Relaxed structures from a DFT study of an adlayer of CH3C on Co/Si-terminated CoSi(100)

They can include metastable forms and reference structures, such as a clean host or a free molecule. Learned potentials proposed many of the starting structures, and made any amorphous part.

A slab (C20Co48H30Si48), relaxed in rev-vdW-DF2 with the first 48 atoms held:
146
Lattice="12.4992 0 0 -3.1248 9.3744 0 0 0 25" pbc="T T F"
Co 0 2.219 6
Co 6.25 2.219 6
Co 3.125 5.344 6
Co 9.374 5.344 6
Co 0 8.469 6
Co 6.25 8.469 6
Si 0.983 0 6.055
Si 7.232 0 6.055
Si 4.107 3.125 6.055
Si 10.357 3.125 6.055
Si 0.983 6.25 6.055
Si 7.232 6.25 6.055
Si 4.687 0.58 6.874
Si 10.937 0.58 6.874
Co 2.468 1.562 6.929
Co 8.718 1.562 6.929
Si 1.562 3.704 6.874
Si 7.812 3.704 6.874
Co -0.657 4.687 6.929
Co 5.593 4.687 6.929
Si -1.562 6.829 6.874
Si 4.687 6.829 6.874
Co 2.468 7.812 6.929
Co 8.718 7.812 6.929
Co 4.687 2.468 8.21
Co 10.937 2.468 8.21
Co 1.562 5.593 8.21
Co 7.812 5.593 8.21
Co -1.562 8.718 8.21
Co 4.687 8.718 8.21
Si 0.58 1.562 8.264
Si 6.829 1.562 8.264
Si 3.704 4.687 8.264
Si 9.954 4.687 8.264
Si 0.58 7.812 8.264
Si 6.829 7.812 8.264
Co 5.344 0 9.139
Co 11.594 0 9.139
Si 3.125 0.983 9.084
Si 9.374 0.983 9.084
Co 2.219 3.125 9.139
Co 8.469 3.125 9.139
Si 0 4.107 9.084
Si 6.25 4.107 9.084
Co -0.906 6.25 9.139
Co 5.344 6.25 9.139
Si 3.125 7.232 9.084
Si 9.374 7.232 9.084
Co 6.258 2.225 10.403
Co 0.009 2.256 10.409
Si 4.106 3.119 10.45
Co 9.383 5.358 10.38
Co -0.001 8.449 10.436
Si 0.988 0.006 10.477
Si 10.356 3.213 10.499
Co 3.103 5.34 10.477
Si 7.234 6.22 10.49
Co 6.206 8.432 10.461
Si 4.101 9.356 10.529
Si 0.973 6.228 10.567
Si 4.68 0.627 11.222
Si 10.896 0.543 11.251
Co 8.719 1.545 11.294
Co 2.497 1.587 11.299
Si 7.854 3.768 11.268
Co 5.603 4.651 11.289
Si 4.657 6.858 11.318
Co 8.723 7.757 11.288
Si 1.538 3.774 11.353
Co -0.598 4.722 11.387
Si -1.602 6.801 11.351
Co 2.467 7.798 11.404
Co 10.942 2.432 12.53
Co -1.56 8.807 12.609
Si 0.506 1.607 12.675
Si 6.901 1.692 12.688
Co 4.713 2.49 12.701
Si 3.666 4.521 12.707
Co 7.879 5.633 12.744
Si 6.869 7.733 12.746
Si 0.611 7.95 12.781
Co 4.779 8.851 12.926
Co 5.328 6.172 13.317
Co 8.452 9.351 13.32
Co 5.422 0.184 13.396
Co 8.462 3.177 13.395
Si 6.229 4.013 13.405
Co 1.516 5.487 13.378
Si 3.108 0.945 13.482
Si 9.395 1.231 13.518
Co 2.047 3.034 13.476
Co -0.94 6.276 13.508
Si 3.134 7.363 13.541
Si -0.538 4.062 13.622
Si 9.401 7.364 13.588
Si 9.604 4.999 14.12
C 3.502 5.695 14.165
C 6.61 8.963 14.207
C 1.442 1.07 14.264
C 4.604 1.464 14.449
C 10.303 3.228 14.357
C 0.57 6.884 14.387
C 7.579 4.549 14.524
C 0.997 4.062 14.646
C 3.597 8.788 14.553
C 10.152 6.453 15.052
C 3.964 5.508 15.594
C 6.775 8.487 15.64
C 1.035 0.804 15.689
H 5.003 5.883 15.702
C 10.409 2.716 15.808
C 0.814 7.399 15.768
H 7.827 8.206 15.813
H -2.405 9.136 15.82
H 10.789 1.685 15.851
C 4.656 1.93 15.864
H 3.989 4.456 15.903
H 6.173 7.591 15.853
H 0.336 8.386 15.904
H 7.531 0.786 16.012
H 0.194 1.434 16.004
C 7.492 4.801 16.021
H 1.886 7.534 15.974
C 3.889 9.183 15.956
H 5.612 2.422 16.116
H 3.838 2.634 16.085
C 1.069 4.141 16.143
H 7.223 5.845 16.239
H 9.421 2.708 16.294
H 3.367 6.084 16.319
H 1.871 0.985 16.391
H 11.079 3.336 16.424
H 6.518 9.251 16.387
H 6.724 4.156 16.482
H 1.969 4.647 16.512
C -2.178 6.706 16.525
H 0.415 6.722 16.535
H 4.491 8.447 16.507
H 2.95 9.287 16.519
H 4.53 1.085 16.565
H 1.072 3.135 16.59
H 8.434 4.609 16.557
H 0.201 4.673 16.567
H -1.587 7.6 16.765
H -1.686 5.854 17.026
H 9.339 6.831 17.015

A slab (C20Co48H30Si48), relaxed in rev-vdW-DF2 with the first 48 atoms held:
146
Lattice="12.4992 0 0 -3.1248 9.3744 0 0 0 25" pbc="T T F"
Co 0 2.219 6
Co 6.25 2.219 6
Co 3.125 5.344 6
Co 9.374 5.344 6
Co 0 8.469 6
Co 6.25 8.469 6
Si 0.983 0 6.055
Si 7.232 0 6.055
Si 4.107 3.125 6.055
Si 10.357 3.125 6.055
Si 0.983 6.25 6.055
Si 7.232 6.25 6.055
Si 4.687 0.58 6.874
Si 10.937 0.58 6.874
Co 2.468 1.562 6.929
Co 8.718 1.562 6.929
Si 1.562 3.704 6.874
Si 7.812 3.704 6.874
Co -0.657 4.687 6.929
Co 5.593 4.687 6.929
Si -1.562 6.829 6.874
Si 4.687 6.829 6.874
Co 2.468 7.812 6.929
Co 8.718 7.812 6.929
Co 4.687 2.468 8.21
Co 10.937 2.468 8.21
Co 1.562 5.593 8.21
Co 7.812 5.593 8.21
Co -1.562 8.718 8.21
Co 4.687 8.718 8.21
Si 0.58 1.562 8.264
Si 6.829 1.562 8.264
Si 3.704 4.687 8.264
Si 9.954 4.687 8.264
Si 0.58 7.812 8.264
Si 6.829 7.812 8.264
Co 5.344 0 9.139
Co 11.594 0 9.139
Si 3.125 0.983 9.084
Si 9.374 0.983 9.084
Co 2.219 3.125 9.139
Co 8.469 3.125 9.139
Si 0 4.107 9.084
Si 6.25 4.107 9.084
Co -0.906 6.25 9.139
Co 5.344 6.25 9.139
Si 3.125 7.232 9.084
Si 9.374 7.232 9.084
Co 6.254 2.233 10.406
Co 0.002 2.254 10.423
Co 9.38 5.353 10.387
Co -0.006 8.45 10.416
Co 6.231 8.45 10.426
Si 7.226 0.008 10.482
Si 4.107 3.117 10.471
Si 10.351 3.197 10.53
Co 3.113 5.341 10.472
Si 7.241 6.235 10.512
Si -2.151 9.372 10.484
Si 0.975 6.228 10.565
Si 4.656 0.635 11.23
Si 10.93 0.534 11.277
Co 8.723 1.548 11.289
Co 2.471 1.571 11.288
Si 1.551 3.785 11.325
Si 7.874 3.758 11.295
Co 5.637 4.659 11.292
Si -1.597 6.76 11.343
Si 4.669 6.852 11.294
Co 8.721 7.776 11.332
Co -0.588 4.71 11.395
Co 2.454 7.796 11.384
Co 10.904 2.364 12.567
Co -1.54 8.69 12.586
Si 0.553 1.735 12.734
Si 6.879 1.683 12.699
Co 4.715 2.514 12.726
Si 3.743 4.607 12.694
Co 4.748 8.844 12.682
Co 7.894 5.639 12.77
Si 6.86 7.821 12.771
Si 0.615 7.94 12.784
Co 5.359 6.239 13.33
Co 5.361 0.174 13.373
Si 2.912 0.92 13.449
Co 2.188 3.116 13.391
Co 8.519 3.068 13.412
Si 6.254 4.031 13.421
Co 1.544 5.54 13.368
Co 8.617 9.346 13.446
Co -0.922 6.256 13.522
Si 3.189 7.442 13.514
Si 9.35 0.987 13.594
Si -0.543 4.055 13.617
Si 9.413 7.313 13.672
C 1.04 0.473 14.165
Si 9.565 4.946 14.168
C 3.505 5.777 14.176
C 4.375 1.44 14.415
C 10.349 3.234 14.367
C 0.576 6.864 14.402
C 3.693 8.953 14.435
C 7.635 4.473 14.549
C 1.046 4.038 14.562
C 7.321 9.364 14.704
C 10.198 6.373 15.092
C 3.956 5.556 15.603
C 1.115 0.451 15.677
C 4.578 1.852 15.839
C 10.489 2.752 15.818
H 4.165 4.499 15.817
H 4.906 6.106 15.785
C 0.87 7.373 15.774
C 4.083 9.284 15.833
H 7.756 0.87 15.897
H 11.142 1.87 15.879
H 1.935 7.623 15.902
H 6.604 7.772 15.919
H 5.582 2.277 16.004
C 7.466 4.723 16.047
H 0.301 8.296 15.976
C 7.225 8.683 16.022
H -2.196 8.809 16.04
H 2.087 0.782 16.078
H 0.337 1.085 16.123
C 1.165 3.951 16.055
H 3.834 2.593 16.173
H 9.518 2.464 16.252
H 7.287 5.79 16.255
H 3.24 5.939 16.349
H 4.714 8.51 16.291
H 0.839 2.961 16.406
H 2.185 4.103 16.433
H 8.211 8.349 16.382
H 6.314 0.01 16.47
H 4.476 0.986 16.52
H 10.925 3.527 16.469
H 6.611 4.158 16.453
H 8.353 4.433 16.632
H 0.513 4.684 16.56
C -2.072 6.486 16.579
H 0.608 6.639 16.55
H 6.753 9.31 16.795
H -1.454 7.338 16.89
H -1.572 5.584 16.973
H 9.467 6.571 17.119

A slab (C22Co48H33Si48), relaxed in rev-vdW-DF2 with the first 48 atoms held:
151
Lattice="12.4992 0 0 -3.1248 9.3744 0 0 0 25" pbc="T T F"
Co 0 2.219 6
Co 6.25 2.219 6
Co 3.125 5.344 6
Co 9.374 5.344 6
Co 0 8.469 6
Co 6.25 8.469 6
Si 0.983 0 6.055
Si 7.232 0 6.055
Si 4.107 3.125 6.055
Si 10.357 3.125 6.055
Si 0.983 6.25 6.055
Si 7.232 6.25 6.055
Si 4.687 0.58 6.874
Si 10.937 0.58 6.874
Co 2.468 1.562 6.929
Co 8.718 1.562 6.929
Si 1.562 3.704 6.874
Si 7.812 3.704 6.874
Co -0.657 4.687 6.929
Co 5.593 4.687 6.929
Si -1.562 6.829 6.874
Si 4.687 6.829 6.874
Co 2.468 7.812 6.929
Co 8.718 7.812 6.929
Co 4.687 2.468 8.21
Co 10.937 2.468 8.21
Co 1.562 5.593 8.21
Co 7.812 5.593 8.21
Co -1.562 8.718 8.21
Co 4.687 8.718 8.21
Si 0.58 1.562 8.264
Si 6.829 1.562 8.264
Si 3.704 4.687 8.264
Si 9.954 4.687 8.264
Si 0.58 7.812 8.264
Si 6.829 7.812 8.264
Co 5.344 0 9.139
Co 11.594 0 9.139
Si 3.125 0.983 9.084
Si 9.374 0.983 9.084
Co 2.219 3.125 9.139
Co 8.469 3.125 9.139
Si 0 4.107 9.084
Si 6.25 4.107 9.084
Co -0.906 6.25 9.139
Co 5.344 6.25 9.139
Si 3.125 7.232 9.084
Si 9.374 7.232 9.084
Co 6.23 8.479 10.347
Co -0.002 2.257 10.417
Co 6.267 2.26 10.383
Co 9.334 5.333 10.383
Co 0.002 8.457 10.407
Si 7.226 0.05 10.515
Si 4.12 3.115 10.502
Co 3.105 5.347 10.458
Si -2.166 9.36 10.472
Si 10.329 3.178 10.552
Si 0.984 6.229 10.568
Si 7.216 6.238 10.577
Co 2.458 1.563 11.235
Si 4.667 6.888 11.242
Si 10.893 0.462 11.295
Si 4.687 0.674 11.264
Co 8.722 1.531 11.337
Si 1.591 3.763 11.348
Co 5.642 4.637 11.316
Si -1.609 6.687 11.327
Co 8.72 7.745 11.335
Si 7.829 3.695 11.389
Co -0.564 4.661 11.389
Co 2.456 7.848 11.367
Co 10.976 2.325 12.549
Co -1.551 8.6 12.524
Co 4.942 8.748 12.609
Si 0.628 1.696 12.747
Co 4.852 2.595 12.732
Si 3.742 4.666 12.741
Co 7.923 5.68 12.832
Si 0.631 7.844 12.787
Si 2.945 0.798 13.303
Co 5.368 6.153 13.264
Co 8.705 9.277 13.346
Co 5.109 0.172 13.406
Co 2.369 3.005 13.413
Co 8.672 2.962 13.429
Co 1.576 5.414 13.359
Co -0.856 6.171 13.495
Si 3.244 7.615 13.513
Si 6.858 7.803 13.534
Si 9.538 0.895 13.614
Si -0.433 3.987 13.61
Si 6.84 1.577 13.734
Si 6.407 4.11 13.676
Si 9.516 7.261 13.689
Si 9.732 4.891 14.035
C 1.039 0.341 14.127
C 3.488 5.947 14.214
C 4.147 1.723 14.342
C 10.438 3.145 14.349
C 6.804 5.99 14.445
C 0.645 6.753 14.402
C 3.838 9.172 14.373
C 1.154 3.876 14.574
C 7.331 9.135 14.797
C 7.226 2.948 14.895
C 10.252 6.281 15.101
C 1.288 0.291 15.613
C 3.708 5.577 15.663
C 4.333 1.951 15.818
H 11.638 2.151 15.835
C 10.694 2.7 15.781
H 3.975 4.514 15.754
C 0.943 7.287 15.763
C 4.242 9.046 15.835
H 2.332 0.475 15.905
C 6.982 5.961 15.936
H 1.983 7.629 15.865
H 5.04 2.767 16.011
H 0.307 8.158 15.982
H -2.13 8.687 16.002
H 8.243 0.284 16.073
H 0.672 1.031 16.139
C 1.206 3.817 16.074
H 4.541 6.145 16.091
H 4.491 8.013 16.117
H 9.911 2.043 16.166
H 8.036 5.923 16.237
H 4.728 1.053 16.327
H 3.387 2.209 16.317
H 2.836 5.765 16.3
C 7.64 8.982 16.263
H 0.808 2.858 16.433
C 7.575 2.993 16.363
H 6.471 5.098 16.38
H 6.534 6.85 16.395
H 8.316 8.132 16.43
H 6.549 0.007 16.495
H 10.766 3.558 16.466
H 2.213 3.904 16.495
H 0.578 4.593 16.543
H 8.295 3.787 16.614
C -1.921 6.344 16.571
H 0.765 6.538 16.55
H 11.256 0.482 16.704
H 8.012 2.048 16.709
H -1.292 5.492 16.877
H -1.388 7.248 16.891
H 6.739 8.801 16.876
H 6.686 3.158 16.997
H 9.663 6.288 17.187

A slab (C22Co48H33Si48), relaxed in rev-vdW-DF2 with the first 48 atoms held:
151
Lattice="12.4992 0 0 -3.1248 9.3744 0 0 0 25" pbc="T T F"
Co 0 2.219 6
Co 6.25 2.219 6
Co 3.125 5.344 6
Co 9.374 5.344 6
Co 0 8.469 6
Co 6.25 8.469 6
Si 0.983 0 6.055
Si 7.232 0 6.055
Si 4.107 3.125 6.055
Si 10.357 3.125 6.055
Si 0.983 6.25 6.055
Si 7.232 6.25 6.055
Si 4.687 0.58 6.874
Si 10.937 0.58 6.874
Co 2.468 1.562 6.929
Co 8.718 1.562 6.929
Si 1.562 3.704 6.874
Si 7.812 3.704 6.874
Co -0.657 4.687 6.929
Co 5.593 4.687 6.929
Si -1.562 6.829 6.874
Si 4.687 6.829 6.874
Co 2.468 7.812 6.929
Co 8.718 7.812 6.929
Co 4.687 2.468 8.21
Co 10.937 2.468 8.21
Co 1.562 5.593 8.21
Co 7.812 5.593 8.21
Co -1.562 8.718 8.21
Co 4.687 8.718 8.21
Si 0.58 1.562 8.264
Si 6.829 1.562 8.264
Si 3.704 4.687 8.264
Si 9.954 4.687 8.264
Si 0.58 7.812 8.264
Si 6.829 7.812 8.264
Co 5.344 0 9.139
Co 11.594 0 9.139
Si 3.125 0.983 9.084
Si 9.374 0.983 9.084
Co 2.219 3.125 9.139
Co 8.469 3.125 9.139
Si 0 4.107 9.084
Si 6.25 4.107 9.084
Co -0.906 6.25 9.139
Co 5.344 6.25 9.139
Si 3.125 7.232 9.084
Si 9.374 7.232 9.084
Co 6.23 8.49 10.336
Co 6.241 2.248 10.435
Co 0.001 2.256 10.413
Co 9.354 5.34 10.361
Co 0.001 8.466 10.408
Si 7.216 0.024 10.508
Co 3.114 5.343 10.468
Si 7.221 6.272 10.534
Si -2.169 9.364 10.458
Si 4.119 3.103 10.562
Si 10.334 3.168 10.556
Si 0.985 6.223 10.569
Co 2.442 1.561 11.235
Si 4.662 6.905 11.242
Si 10.863 0.45 11.325
Si 4.671 0.695 11.302
Co 8.668 1.53 11.345
Si 7.855 3.739 11.337
Co 5.65 4.653 11.321
Si -1.607 6.681 11.322
Co 8.738 7.769 11.288
Co 2.445 7.854 11.346
Si 1.599 3.763 11.351
Co -0.559 4.653 11.386
Co 11.005 2.325 12.55
Co -1.576 8.59 12.51
Co 5.081 8.799 12.617
Co 8.061 5.706 12.682
Si 0.641 1.694 12.78
Si 3.804 4.69 12.774
Si 0.634 7.84 12.777
Co 4.965 2.65 13.005
Si 7.025 1.386 13.232
Si 2.925 0.772 13.292
Co 1.612 5.405 13.34
Co 5.339 6.308 13.254
Co 5.056 0.163 13.441
Co 2.444 2.997 13.412
Co 8.687 3.016 13.383
Co 8.652 9.267 13.381
Si 6.455 4.427 13.508
Co -0.82 6.171 13.473
Si 3.29 7.644 13.459
Si -0.423 3.981 13.613
Si 9.626 0.976 13.711
Si 9.497 7.271 13.666
Si 6.85 7.828 13.821
Si 9.77 4.904 13.98
C 1.019 0.292 14.11
C 3.49 5.986 14.203
C 3.854 9.199 14.312
C 4.02 1.753 14.408
C 6.856 2.89 14.365
C 10.432 3.163 14.359
C 6.968 6.032 14.437
C 0.668 6.725 14.394
C 1.179 3.862 14.542
C 10.289 6.297 15.042
C 7.284 9.22 14.963
C 1.204 0.197 15.599
C 3.769 5.634 15.647
H 4.092 4.585 15.73
C 10.616 2.795 15.829
C 0.981 7.255 15.753
H 2.018 7.61 15.836
C 4.302 9.072 15.758
H 2.252 0.141 15.918
C 4.003 1.854 15.913
C 6.815 2.744 15.873
C 7.352 5.82 15.89
H 4.844 8.129 15.927
H 11.516 2.19 15.974
C 1.233 3.813 16.043
H 7.991 4.936 16.034
H 4.586 6.25 16.047
H 0.334 8.109 15.994
H -2.421 8.678 15.978
H 8.097 0.502 16.084
H 0.742 1.052 16.109
H 6.42 1.785 16.202
H 9.768 2.226 16.233
H 2.977 1.859 16.297
H 4.465 2.774 16.285
H 7.842 2.817 16.268
H 2.91 5.778 16.313
H 7.893 6.67 16.31
H 4.519 1.005 16.396
H 0.854 2.847 16.408
H 6.232 3.533 16.366
H 10.72 3.699 16.448
H 3.433 9.07 16.441
C 7.538 9.102 16.449
H 2.237 3.93 16.463
H 0.581 4.574 16.503
H 6.45 5.675 16.509
C -1.893 6.351 16.514
H 0.83 6.496 16.537
H 8.343 8.387 16.666
H -1.194 5.551 16.802
H 10.955 0.661 16.946
H -1.435 7.289 16.852
H 6.646 8.727 16.979
H 9.697 6.201 17.122

A slab (C22Co48H33Si48), relaxed in rev-vdW-DF2 with the first 48 atoms held:
151
Lattice="12.4992 0 0 -3.1248 9.3744 0 0 0 25" pbc="T T F"
Co 0 2.219 6
Co 6.25 2.219 6
Co 3.125 5.344 6
Co 9.374 5.344 6
Co 0 8.469 6
Co 6.25 8.469 6
Si 0.983 0 6.055
Si 7.232 0 6.055
Si 4.107 3.125 6.055
Si 10.357 3.125 6.055
Si 0.983 6.25 6.055
Si 7.232 6.25 6.055
Si 4.687 0.58 6.874
Si 10.937 0.58 6.874
Co 2.468 1.562 6.929
Co 8.718 1.562 6.929
Si 1.562 3.704 6.874
Si 7.812 3.704 6.874
Co -0.657 4.687 6.929
Co 5.593 4.687 6.929
Si -1.562 6.829 6.874
Si 4.687 6.829 6.874
Co 2.468 7.812 6.929
Co 8.718 7.812 6.929
Co 4.687 2.468 8.21
Co 10.937 2.468 8.21
Co 1.562 5.593 8.21
Co 7.812 5.593 8.21
Co -1.562 8.718 8.21
Co 4.687 8.718 8.21
Si 0.58 1.562 8.264
Si 6.829 1.562 8.264
Si 3.704 4.687 8.264
Si 9.954 4.687 8.264
Si 0.58 7.812 8.264
Si 6.829 7.812 8.264
Co 5.344 0 9.139
Co 11.594 0 9.139
Si 3.125 0.983 9.084
Si 9.374 0.983 9.084
Co 2.219 3.125 9.139
Co 8.469 3.125 9.139
Si 0 4.107 9.084
Si 6.25 4.107 9.084
Co -0.906 6.25 9.139
Co 5.344 6.25 9.139
Si 3.125 7.232 9.084
Si 9.374 7.232 9.084
Co 6.231 8.49 10.337
Co 6.241 2.248 10.435
Co 0.001 2.256 10.414
Co 9.354 5.34 10.36
Co 0.001 8.466 10.408
Si 7.216 0.024 10.509
Co 3.114 5.343 10.468
Si 7.221 6.273 10.534
Si -2.169 9.365 10.457
Si 4.119 3.103 10.562
Si 10.334 3.168 10.557
Si 0.985 6.223 10.569
Co 2.442 1.561 11.235
Si 4.662 6.907 11.242
Si 10.862 0.451 11.325
Si 4.672 0.695 11.302
Co 8.668 1.53 11.345
Si 7.854 3.738 11.336
Co 5.649 4.654 11.321
Si -1.607 6.681 11.322
Co 8.739 7.769 11.287
Co 2.445 7.854 11.345
Si 1.599 3.763 11.351
Co -0.559 4.653 11.388
Co -1.576 8.59 12.51
Co 11.005 2.326 12.551
Co 5.086 8.801 12.62
Co 8.06 5.703 12.678
Si 0.641 1.695 12.78
Si 3.806 4.69 12.776
Si 0.635 7.84 12.777
Co 4.965 2.65 13.007
Si 7.025 1.387 13.231
Si 2.925 0.772 13.29
Co 1.613 5.405 13.339
Co 5.342 6.311 13.253
Co 5.056 0.163 13.441
Co 2.444 2.997 13.413
Co 8.684 3.018 13.383
Co 8.649 9.267 13.381
Si 6.455 4.429 13.508
Co -0.819 6.171 13.472
Si 3.293 7.646 13.458
Si -0.423 3.98 13.616
Si 9.627 0.981 13.714
Si 9.492 7.272 13.663
Si 6.847 7.833 13.834
Si 9.77 4.906 13.975
C 1.017 0.29 14.107
C 3.493 5.987 14.202
C 3.856 9.2 14.312
C 4.017 1.754 14.409
C 6.852 2.89 14.364
C 10.43 3.164 14.362
C 6.971 6.034 14.437
C 0.669 6.725 14.394
C 1.181 3.864 14.544
C 10.289 6.299 15.038
C 7.287 9.228 14.969
C 1.203 0.2 15.597
C 3.775 5.639 15.647
H 4.099 4.59 15.731
C 10.599 2.809 15.837
C 0.985 7.254 15.752
H 2.022 7.61 15.832
C 4.305 9.074 15.758
H 2.25 0.113 15.911
C 3.997 1.852 15.914
C 6.808 2.742 15.872
C 7.353 5.815 15.89
H 4.858 8.138 15.926
H 11.526 2.251 16.006
C 1.236 3.821 16.045
H 7.99 4.929 16.031
H 4.591 6.256 16.043
H 0.339 8.109 15.995
H -2.45 8.702 15.987
H 8.091 0.511 16.084
H 0.773 1.075 16.1
H 6.41 1.783 16.198
H 9.772 2.201 16.227
H 2.969 1.85 16.294
H 4.452 2.773 16.289
H 7.833 2.814 16.27
H 2.917 5.783 16.314
H 7.894 6.662 16.314
H 4.514 1.004 16.397
H 0.865 2.853 16.415
H 6.223 3.531 16.364
H 3.436 9.063 16.441
H 10.646 3.72 16.451
H 2.239 3.947 16.464
H 0.577 4.577 16.503
H 6.45 5.669 16.507
C -1.892 6.359 16.509
H 0.835 6.497 16.537
C 7.557 9.128 16.451
H 8.296 8.348 16.676
H -1.187 5.564 16.797
H -1.44 7.301 16.843
H 11.07 0.668 16.916
H 6.643 8.852 17.007
H 9.701 6.204 17.119

A slab (C22Co48H33Si48), relaxed in rev-vdW-DF2 with the first 48 atoms held:
151
Lattice="12.4992 0 0 -3.1248 9.3744 0 0 0 25" pbc="T T F"
Co 0 2.219 6
Co 6.25 2.219 6
Co 3.125 5.344 6
Co 9.374 5.344 6
Co 0 8.469 6
Co 6.25 8.469 6
Si 0.983 0 6.055
Si 7.232 0 6.055
Si 4.107 3.125 6.055
Si 10.357 3.125 6.055
Si 0.983 6.25 6.055
Si 7.232 6.25 6.055
Si 4.687 0.58 6.874
Si 10.937 0.58 6.874
Co 2.468 1.562 6.929
Co 8.718 1.562 6.929
Si 1.562 3.704 6.874
Si 7.812 3.704 6.874
Co -0.657 4.687 6.929
Co 5.593 4.687 6.929
Si -1.562 6.829 6.874
Si 4.687 6.829 6.874
Co 2.468 7.812 6.929
Co 8.718 7.812 6.929
Co 4.687 2.468 8.21
Co 10.937 2.468 8.21
Co 1.562 5.593 8.21
Co 7.812 5.593 8.21
Co -1.562 8.718 8.21
Co 4.687 8.718 8.21
Si 0.58 1.562 8.264
Si 6.829 1.562 8.264
Si 3.704 4.687 8.264
Si 9.954 4.687 8.264
Si 0.58 7.812 8.264
Si 6.829 7.812 8.264
Co 5.344 0 9.139
Co 11.594 0 9.139
Si 3.125 0.983 9.084
Si 9.374 0.983 9.084
Co 2.219 3.125 9.139
Co 8.469 3.125 9.139
Si 0 4.107 9.084
Si 6.25 4.107 9.084
Co -0.906 6.25 9.139
Co 5.344 6.25 9.139
Si 3.125 7.232 9.084
Si 9.374 7.232 9.084
Co 6.233 8.479 10.345
Co -0.003 2.256 10.416
Co 6.267 2.26 10.384
Co 9.339 5.336 10.379
Co 0.003 8.457 10.407
Si 7.226 0.048 10.512
Si 4.12 3.116 10.506
Si 10.33 3.178 10.547
Co 3.108 5.348 10.462
Si -2.165 9.363 10.469
Si 0.986 6.229 10.568
Si 7.22 6.239 10.563
Co 2.459 1.562 11.238
Si 10.893 0.467 11.296
Si 4.688 0.672 11.266
Co 8.72 1.532 11.339
Si 1.59 3.764 11.346
Co 5.643 4.643 11.324
Si -1.608 6.694 11.325
Si 4.677 6.873 11.254
Co 8.717 7.75 11.335
Si 7.834 3.692 11.387
Co -0.566 4.664 11.381
Co 2.461 7.843 11.37
Co 10.969 2.33 12.549
Co -1.554 8.611 12.523
Co 4.93 8.736 12.595
Si 0.622 1.698 12.745
Co 4.848 2.59 12.736
Si 3.756 4.67 12.75
Co 7.937 5.679 12.796
Si 0.63 7.853 12.781
Si 2.939 0.803 13.314
Co 5.392 6.164 13.305
Co 5.111 0.168 13.409
Co 2.365 3.013 13.402
Co 8.663 2.966 13.446
Co 1.593 5.427 13.365
Co 8.693 9.284 13.356
Co -0.839 6.18 13.479
Si 3.237 7.607 13.519
Si 6.857 7.822 13.512
Si 9.522 0.899 13.605
Si -0.421 3.992 13.598
Si 6.841 1.568 13.727
Si 6.412 4.085 13.662
Si 9.516 7.267 13.67
Si 9.751 4.9 13.995
C 1.027 0.355 14.133
C 3.51 5.947 14.231
C 10.443 3.162 14.338
C 4.158 1.702 14.351
C 6.862 5.929 14.417
C 0.649 6.762 14.402
C 3.847 9.164 14.367
C 1.159 3.884 14.566
C 7.294 9.14 14.802
C 7.201 2.931 14.91
C 10.274 6.285 15.066
C 1.248 0.295 15.622
C 3.725 5.575 15.681
C 4.341 1.928 15.826
H 11.54 2.049 15.825
C 10.681 2.725 15.774
H 4.002 4.515 15.771
C 7.29 5.904 15.845
C 0.931 7.296 15.767
C 4.291 9.004 15.812
H 2.257 0.584 15.946
H 1.974 7.623 15.886
H 4.982 2.792 16.027
H 7.99 5.087 16.038
H 4.733 8.015 15.993
H 0.302 8.175 15.975
H -2.054 8.646 15.967
H 8.172 0.367 16.108
C 1.221 3.792 16.064
H 4.553 6.152 16.113
H 7.824 6.816 16.114
H 0.532 0.932 16.157
H 9.817 2.195 16.185
H 4.809 1.056 16.32
H 3.385 2.108 16.339
H 2.849 5.754 16.316
C 7.495 9.004 16.294
H 0.772 2.849 16.404
C 7.375 2.938 16.418
H 10.885 3.581 16.435
H 2.236 3.818 16.473
H 6.434 5.799 16.533
C -1.939 6.324 16.544
H 8.451 8.516 16.535
H 3.435 9.117 16.502
H 0.643 4.595 16.554
H 0.73 6.549 16.551
H 10.631 0.587 16.829
H 7.295 1.932 16.849
H 8.339 3.347 16.758
H -1.296 5.483 16.848
H 6.702 8.405 16.767
H 6.601 3.546 16.913
H -1.436 7.232 16.903
H 9.626 6.229 17.126
